Relaxed crystal structures

Y6FeTe2 (P-62m), relaxed in PBEsol:
{"group": "P-62m", "cell": {"a": 8.206, "c": 3.933}, "sites": [["Y", "3f", 0.398, 0, 0], ["Y", "3g", 0.7636, 0, 0.5], ["Fe", "1a", 0, 0, 0], ["Te", "2d", "1/3", "2/3", 0.5]]}

Sc6Zr2Fe (I4/mmm), relaxed in PBEsol:
{"group": "I4/mmm", "cell": {"a": 3.146, "c": 38.705}, "sites": [["Fe", "2a", 0, 0, 0], ["Sc", "4e", 0, 0, 0.4623], ["Sc", "4e", 0, 0, 0.1046], ["Zr", "4e", 0, 0, 0.3396], ["Sc", "4e", 0, 0, 0.2187]]}
